Relaxed structures: amorphous B75H25 at 2.187 g/cm³

A learned potential made each cell by melting and quenching, and DFT then relaxed it at 0 K.

A cell of the glass, at a fixed density (90 B and 30 H atoms), relaxed in r2SCAN+rVV10:
120
Lattice="9.1325 0 0 0 9.1325 0 0 0 9.1325" pbc="T T T"
B 7.463 4.853 0.025
B 7.032 6.621 0.123
B 4.04 6.692 0.05
B 0.884 7.061 0.068
B 1.204 3.86 0.151
H 0.263 3.17 0.336
H 8.588 4.777 0.311
B 5.39 0.025 0.401
B 3.964 2.52 0.444
B 6.747 3.409 0.519
B 2.56 7.398 0.632
H 0.795 1.654 0.656
B 4.55 5.235 0.718
B 8.328 7.401 0.843
B 0.914 0.539 0.919
B 5.095 3.661 0.92
B 4.001 0.855 0.95
H 7.463 2.647 1.045
B 2.398 3.125 1.014
B 6.23 4.988 1.246
H 6.273 0.265 1.308
B 5.496 6.588 1.258
B 2.48 9.052 1.312
B 8.525 9.061 1.418
H 7.732 0.789 1.471
B 1.96 4.652 1.573
B 3.232 5.965 1.611
B 1.567 6.315 1.571
B 3.649 4.106 1.714
H 1.99 2.356 1.788
H 0.072 2.722 1.874
B 9.104 6.313 1.978
B 5.175 0.214 2.183
H 8.593 5.308 2.312
H 6.46 5.094 2.402
B 2.63 7.541 2.375
B 8.58 7.789 2.519
B 3.519 0.804 2.57
H 6.878 1.993 2.631
B 5.404 7.583 2.644
B 0.709 9.032 2.626
H 5.729 0.914 2.95
H 3.9 4.075 2.864
H 1.357 4.576 2.912
H 3.681 2.279 2.998
B 9.124 2.646 3.033
B 3.967 6.686 2.982
B 1.04 7.316 3.122
B 4.041 8.342 3.202
H 6.285 7.564 3.41
H 7.807 7.785 3.371
B 7.621 2.045 3.522
H 7.251 4.409 3.477
B 0.068 1.133 3.805
B 2.901 1.828 3.836
H 4.936 3.397 3.842
B 0.612 3.963 3.803
B 7.971 3.649 3.996
B 3.106 0.234 4.227
B 1.362 2.406 4.162
B 1.449 8.779 4.265
B 3.93 5.874 4.412
H 6.43 6.022 4.434
H 7.952 6.624 4.586
H 7.246 8.893 4.595
B 7.731 0.827 4.713
B 4.522 4.347 4.686
B 5.218 2.669 4.935
B 1.274 7.129 4.936
B 6.925 2.472 5.053
B 5.551 5.709 5.132
H 5.618 8.893 5.143
B 1.428 3.752 5.231
B 8.855 6.181 5.169
B 8.927 4.483 5.258
B 3.928 1.578 5.374
B 4.456 8.885 5.362
B 2.759 6.305 5.519
B 0.127 0.953 5.573
B 2.855 4.54 5.56
B 4.426 6.969 5.699
B 5.694 4.154 5.877
B 1.271 2.246 6.001
B 1 8.652 6.024
B 4.169 3.433 6.067
B 7.58 1.439 6.294
B 0.32 7.082 6.377
B 7.764 3.147 6.577
B 0.352 3.658 6.625
H 8.937 8.243 6.55
B 2.046 7.308 6.655
B 3.786 8.101 6.742
B 8.8 5.566 6.845
B 2.521 1.573 6.87
B 5.657 5.696 6.923
H 6.896 7.907 6.864
B 3.958 0.654 6.973
H 6.857 0.839 7.015
B 9.035 2.039 6.986
B 2.555 5.548 7.085
B 2.314 8.92 7.294
B 3.267 4.051 7.408
B 5.042 4.077 7.424
B 4.708 7.018 7.611
B 6.459 7.104 7.62
B 7.336 5.652 7.697
B 1.069 6.279 7.741
B 1.077 4.604 7.811
B 6.801 3.773 7.875
B 4.151 5.405 8.049
H 0.096 1.674 8.081
H 8.527 8.905 8.112
H 2.099 1.855 8.157
B 4.781 1.283 8.42
B 2.579 2.972 8.476
B 5.43 2.881 8.596
H 6.016 0.877 8.799
B 1.777 8.681 8.9
B 5.552 7.619 9.026
B 0.031 8.568 9.044

A cell of the glass, at a fixed density (90 B and 30 H atoms), relaxed in r2SCAN+rVV10:
120
Lattice="9.1325 0 0 0 9.1325 0 0 0 9.1325" pbc="T T T"
B 1.62 4.819 0.114
B 1.016 1.489 0.196
B 3.78 1.504 0.221
B 8.604 2.262 0.198
B 3.2 4.11 0.343
B 5.637 6.874 0.374
B 6.068 3.036 0.469
B 0.773 8.878 0.556
B 3.748 8.852 0.576
B 4.149 6.016 0.737
B 2.474 6.696 0.737
B 6.812 5.876 0.938
B 5.41 8.43 0.882
B 7.305 1.774 1.223
B 7.071 9.118 1.263
B 0.766 2.557 1.41
B 1.812 3.869 1.477
B 0.97 5.588 1.506
B 8.369 6.279 1.478
B 8.557 7.973 1.53
B 6.073 4.477 1.716
B 3.241 0.811 1.756
B 1.575 0.92 1.879
B 3.459 3.551 2.013
B 4.293 2.108 2.077
B 6.161 2.762 2.091
B 4.492 5.018 2.12
B 4.169 8.393 2.114
B 1.73 6.916 2.34
B 0.867 8.396 2.297
B 8.362 2.53 2.404
B 3.526 6.862 2.367
B 8.756 5.03 2.584
B 7.194 5.608 2.587
B 5.744 8.892 2.608
B 7.267 0.966 2.722
B 7.377 3.892 2.896
B 0.804 2.065 3.005
B 4.249 0.651 3.054
B 2.214 3.764 3.149
B 5.66 1.532 3.218
B 1.34 5.339 3.161
B 8.535 8.751 3.213
H 6.116 8.054 3.345
H 6.663 6.251 3.419
B 0.931 0.437 3.521
B 3.953 4.178 3.497
B 4.044 5.871 3.746
B 8.569 1.318 3.778
H 1.558 2.808 3.826
H 0.213 5.259 3.777
B 2.504 6.613 3.816
H 3.611 0.386 3.98
H 7.052 3.724 4.017
H 8.059 8.013 3.995
H 4.661 3.558 4.184
B 2.647 4.943 4.281
H 5.771 2.255 4.35
H 8.434 6.379 4.371
H 1.626 0.236 4.455
H 4.845 6.292 4.499
H 2.32 7.445 4.639
H 3.124 1.651 4.774
H 8.814 3.603 4.753
H 4.938 8.358 4.831
H 8.343 1.65 4.877
H 5.881 4.863 5.156
H 2.536 4.516 5.346
B 8.23 5.867 5.404
B 5.355 1.738 5.453
B 5.033 0.059 5.643
B 8.369 4.24 5.628
H 6.379 7.329 5.597
H 7.54 0.371 5.817
B 3.676 1.461 5.799
B 6.797 4.991 5.875
H 0.126 8.018 5.922
H 1.449 5.358 6.031
H 3.349 5.787 6.145
B 6.511 0.734 6.235
H 2.026 3.287 6.282
H 4.459 3.978 6.339
B 7.04 6.712 6.348
B 8.75 7.085 6.442
B 0.38 5.295 6.463
H 1.658 8.891 6.53
B 4.444 2.862 6.74
B 6.188 2.371 6.793
H 0.31 2.489 6.825
B 2.48 0.801 6.873
B 2.689 2.53 6.867
B 7.232 3.646 6.873
B 3.939 8.984 6.897
B 8.947 3.521 7.064
B 3.312 6.408 7.124
H 4.543 6.866 7.2
B 2.557 8.068 7.225
B 5.62 8.776 7.214
H 0.079 0.567 7.262
B 6.409 5.334 7.483
B 0.286 6.35 7.838
B 6.313 1.069 7.878
B 7.887 7.176 7.891
B 6.172 7.418 7.991
B 1.858 6.835 8.124
B 0.378 4.709 8.162
B 4.905 6.067 8.188
B 3.128 0.229 8.283
B 2.297 1.744 8.339
B 9.034 0.65 8.425
B 5.171 2.283 8.397
B 3.549 2.908 8.371
B 8.147 3.662 8.514
B 4.892 0.388 8.573
B 3.092 5.604 8.654
B 8.062 5.562 8.87
B 7.469 0.932 8.965
B 6.705 4.516 9.033
B 2.183 8.176 9.072
B 8.139 8.491 9.107

A cell of the glass, at a fixed density (90 B and 30 H atoms), relaxed in r2SCAN+rVV10:
120
Lattice="9.1325 0 0 0 9.1325 0 0 0 9.1325" pbc="T T T"
H 4.725 1.504 0.014
H 1.516 0.732 0.086
B 3.72 3.767 0.132
B 0.145 5.421 0.085
B 6.431 5.582 0.183
H 3.11 2.78 0.275
B 5.548 4.054 0.317
B 3.067 5.379 0.331
B 5.407 6.894 0.533
H 6.229 3.162 0.644
B 1.628 6.003 0.696
B 7.841 6.102 0.719
B 7.873 0.203 1.003
B 1.685 0.194 1.114
B 6.384 8.403 1.112
B 1.551 7.634 1.225
B 7.998 7.676 1.195
H 5.913 1.728 1.265
B 4.047 6.293 1.331
B 3.168 8.426 1.256
H 3.606 1.739 1.566
B 4.105 4.608 1.554
B 5.518 5.495 1.594
H 7.806 3.885 1.742
B 0.957 4.834 1.72
B 6.411 0.816 1.786
H 1.474 3.777 1.768
B 8.409 4.889 1.759
B 0.214 8.778 1.79
B 3.056 0.816 2.011
H 5.988 7.678 2.095
H 8.478 2.159 2.173
B 1.56 6.365 2.405
B 7.997 1.144 2.5
H 6.038 3.254 2.535
B 7.862 6.43 2.505
H 1.078 2.018 2.574
B 3.188 7.16 2.57
B 1.487 0.945 2.754
H 2.955 3.052 2.88
B 0.151 7.381 2.912
B 3.962 8.736 2.854
B 5.625 8.771 2.859
B 5.441 4.122 3.025
B 3.607 3.993 3.097
B 3.005 5.635 3.063
B 6.266 5.745 3.114
B 0.142 5.607 3.173
B 0.156 9.057 3.432
B 6.475 1.064 3.476
H 7.808 3.205 3.47
B 3.028 0.744 3.713
B 6.61 7.286 3.682
H 5.884 1.947 3.964
H 1.418 2.686 3.981
B 7.973 0.661 4.179
H 3.485 1.633 4.312
B 1.577 0.124 4.407
B 3.659 6.543 4.421
B 3.047 8.315 4.442
B 6.596 8.815 4.415
B 8.268 3.39 4.517
B 4.579 3.892 4.529
B 6.035 4.808 4.549
B 5.525 6.414 4.53
B 3.145 4.866 4.555
B 0.524 7.916 4.553
B 0.126 4.839 4.739
B 0.798 3.114 4.863
H 4.546 2.868 5.072
B 8.458 1.785 5.235
H 1.504 0.685 5.436
B 1.803 4.44 5.417
B 7.45 4.548 5.395
B 4.614 5.393 5.451
B 6.553 7.504 5.455
B 2.928 7.328 5.784
H 4.609 1.779 5.949
B 5.615 8.762 5.913
B 0.233 7.215 6.004
H 2.777 2.245 6.074
H 6.465 2.345 6.093
B 7.461 2.973 6.09
B 3.861 8.613 6.063
H 9.099 1.093 6.16
B 1.866 2.944 6.269
B 0.918 5.548 6.388
B 8.407 5.618 6.375
B 0.243 2.316 6.457
B 4.671 0.836 6.621
B 7.915 7.151 6.926
B 1.587 7.055 7.002
B 1.903 4.388 7.143
B 7.467 4.351 7.095
B 4.686 5.422 7.108
B 6.34 7.767 7.119
H 4.791 2.906 7.192
B 6.155 0.339 7.431
B 3.146 7.684 7.375
B 3.264 0.282 7.489
H 2.272 0.898 7.533
H 7.12 0.992 7.53
B 0.194 8.044 7.522
H 0.23 0.079 7.7
B 8.399 3.053 7.691
B 0.975 3.035 7.798
B 0.105 4.593 7.788
B 4.719 3.857 7.86
B 3.283 4.788 7.929
B 6.134 4.793 7.894
B 5.653 6.481 8.043
B 4.709 0.655 8.357
B 3.972 6.462 8.45
H 7.866 2.528 8.606
B 1.056 6.995 8.635
B 8.489 7.007 8.63
B 5.628 8.329 8.637
H 1.32 2.515 8.792
B 3.796 8.365 8.816
H 8.084 0.694 9.096

A cell of the glass, at a fixed density (90 B and 30 H atoms), relaxed in r2SCAN+rVV10:
120
Lattice="9.1325 0 0 0 9.1325 0 0 0 9.1325" pbc="T T T"
B 8.825 3.085 0.016
B 8.562 0.099 0.145
B 0.139 4.924 0.129
B 3.82 8.561 0.082
B 0.389 1.417 0.171
B 5.95 4.54 0.193
B 8.368 6.365 0.151
B 6.875 0.315 0.252
B 2.835 4.054 0.312
B 5.455 8.543 0.267
B 6.71 6.03 0.353
H 6.825 3.642 0.533
B 2.965 2.413 0.61
B 8.984 7.784 1.011
B 5.981 2.85 1.13
B 4.394 3.823 1.123
B 1.605 5.021 1.077
B 1.7 1.504 1.249
B 4.541 1.999 1.238
B 5.712 7.057 1.249
B 2.845 7.944 1.356
B 0.272 2.408 1.562
B 0.198 4.079 1.682
B 7.873 8.874 1.683
B 1.804 3.286 1.796
B 7.467 7.043 1.797
B 6.288 8.503 1.826
B 2.203 6.377 1.906
B 1.193 7.833 1.904
H 6.727 2.611 2.008
H 4.887 6.368 2.049
B 2.02 0.18 2.184
H 4.202 4.348 2.163
H 8.758 1.932 2.408
H 6.22 4.525 2.367
B 3.786 6.981 2.41
H 8.155 0.362 2.631
B 4.404 1.216 2.774
B 3.724 8.755 2.752
H 2.241 3.387 2.865
B 8.577 4.56 3.163
B 5.518 9.104 3.205
B 7.71 6.151 3.273
B 1.243 6.841 3.28
B 6.807 4.64 3.389
B 2.796 6.148 3.54
B 1.078 8.574 3.462
B 2.732 0.806 3.583
H 6.294 2.302 3.73
H 3.646 3.32 3.772
H 0.176 0.023 3.914
H 2.853 5.048 3.919
B 0.117 5.913 3.947
B 3.816 7.54 4.028
B 3.749 2.196 4.071
H 4.515 4.943 4.113
B 5.37 1.558 4.242
H 8.533 2.175 4.157
B 8.173 3.277 4.429
B 6.409 3.312 4.541
B 6.477 6.327 4.524
B 5.569 4.838 4.585
B 5.531 7.729 4.569
H 1.422 3.806 4.708
B 0.376 4.371 4.698
B 2.035 7.307 4.654
H 7.361 0.378 4.827
B 6.194 0.172 4.884
B 8.123 6.802 4.875
B 2.89 8.737 4.943
H 8.251 7.956 5.008
B 2.742 1.279 5.228
H 3.416 2.395 5.284
H 1.687 1.687 5.57
B 0.153 5.802 5.67
B 4.094 7.663 5.669
H 3.452 5.181 5.791
B 1.416 8.332 5.878
H 0.548 9.119 5.886
B 5.143 1.033 6.049
B 7.302 3.098 5.996
B 5.712 3.922 5.993
B 6.015 5.608 6.08
H 4.444 3.867 6.241
B 1.559 6.669 6.221
B 5.454 8.49 6.212
B 3.667 0.101 6.331
H 7.457 2.021 6.444
B 8.677 4.326 6.376
B 7.723 5.989 6.444
B 3.388 6.205 6.363
H 0.334 1.735 6.84
H 7.931 0.262 6.882
B 7.006 4.494 6.912
B 5.063 6.744 6.878
H 2.993 3.205 6.976
B 4.996 1.878 7.519
B 4.271 3.405 7.467
B 1.331 7.632 7.637
B 2.305 6.209 7.712
B 6.188 8.018 7.715
B 0.732 2.288 7.8
B 0.458 3.945 7.768
B 7.632 6.968 7.815
B 7.72 8.741 7.842
B 2.996 0.046 7.865
H 1.752 0.319 8.042
H 6.149 2.223 8.031
B 2.212 3.221 8.03
H 6.761 4.292 8.107
B 3.929 6.157 8.11
B 9.029 7.784 8.45
B 1.664 4.936 8.498
B 2.765 7.514 8.648
B 1.972 1.471 8.652
B 4.337 4.608 8.702
B 5.21 7.08 8.675
H 7.743 2.822 8.799
B 4.079 1.129 8.868
B 5.768 1.52 9.059

A cell of the glass, at a fixed density (90 B and 30 H atoms), relaxed in r2SCAN+rVV10:
120
Lattice="9.1325 0 0 0 9.1325 0 0 0 9.1325" pbc="T T T"
B 3.613 0.474 0.011
B 4.216 5.965 0.143
B 0.208 9.072 0.136
B 0.212 2.847 0.297
B 4.908 2.993 0.552
B 5.966 5.888 0.587
B 5 8.834 0.603
B 6.445 0.553 0.87
B 6.335 2.246 0.982
H 7.559 7.616 1.039
B 7.91 8.734 1.042
B 0.988 1.376 1.069
B 2.634 1.392 1.124
H 7.531 4.282 1.121
B 1.614 5.335 1.09
B 1.624 6.973 1.142
B 7.854 3.143 1.167
B 3.362 2.931 1.34
B 3.164 5.969 1.467
H 8.374 5.942 1.609
B 3.672 0.024 1.747
B 2.583 4.258 1.91
B 0.189 9.071 1.857
B 0.176 2.907 2.003
B 7.198 5.824 2.109
B 2.784 7.796 2.245
B 5.449 8.895 2.234
B 4.997 2.7 2.311
B 0.436 6.103 2.285
B 6.408 1.292 2.4
B 0.935 4.345 2.404
B 1.044 7.794 2.466
B 3.46 1.67 2.561
B 5.45 5.798 2.564
B 7.933 0.459 2.724
B 0.243 1.394 2.726
B 7.898 2.209 2.809
H 7.572 7.052 2.812
H 7.631 4.57 2.867
B 4.907 1.137 3.143
B 3.657 4.988 3.074
B 3.72 6.687 3.094
B 5.148 4.105 3.232
B 5.294 7.502 3.201
H 0.875 0.579 3.427
B 6.651 4.928 3.5
B 6.683 6.617 3.518
B 2.036 4.299 3.687
H 7.757 8.982 3.711
H 7.729 2.749 3.819
B 0.516 5.222 3.818
B 0.506 6.937 3.868
B 2.112 7.704 3.888
B 2.782 1.641 4.051
B 1.171 1.361 4.334
H 5.161 0.896 4.432
H 8.754 7.46 4.432
H 4.927 7.738 4.445
H 8.859 4.644 4.466
B 3.081 5.584 4.496
B 1.82 2.936 4.634
B 6.043 3.965 4.726
B 6.202 7.48 4.82
B 3.964 0.993 4.948
B 4.309 4.131 4.886
B 1.614 6.242 4.897
B 2.301 9.123 4.858
H 6.539 2.93 4.967
B 6.828 5.737 5.126
H 6.774 8.466 5.131
B 3.41 2.725 5.405
H 8.521 2.694 5.538
B 0.471 2.243 5.599
H 7.877 5.774 5.661
H 8.742 9.003 5.727
B 0.614 0.499 5.777
B 4.04 5.636 5.947
B 5.509 4.824 6.027
H 1.284 6.357 6.032
B 5.63 6.535 6.13
B 3.507 8.887 6.203
B 1.746 3.147 6.336
B 4.225 1.455 6.49
B 4.087 7.294 6.532
H 6.752 1.581 6.561
H 1.462 4.25 6.66
B 1.855 9.11 6.72
B 1.172 1.584 7.125
H 8.684 4.343 7.056
H 5.821 8.746 7.161
B 5.57 1.831 7.309
B 2.973 2.542 7.278
B 6.987 2.547 7.346
B 5.982 3.872 7.392
B 4.47 4.58 7.412
B 5.506 7.641 7.424
B 3.362 5.879 7.517
B 3.002 0.895 7.575
H 2.236 5.59 7.565
H 7.445 0.053 7.702
H 3.571 3.677 7.67
B 7.739 3.957 7.653
H 0.812 6.924 7.826
H 7.737 7.276 7.997
B 6.727 6.694 8.146
B 2.749 8.439 8.097
B 3.945 7.278 8.207
B 6.787 5.054 8.438
B 0.242 1.441 8.525
B 7.85 0.536 8.686
B 7.899 2.378 8.743
B 1.229 7.912 8.67
B 5.243 1.336 8.897
H 0.863 3.652 8.893
B 3.5 2.143 8.969
B 5.306 4.449 8.995
H 1.297 5.075 8.983
B 0.723 6.306 8.963
H 8.726 6.068 9.08
B 5.354 7.35 9.092
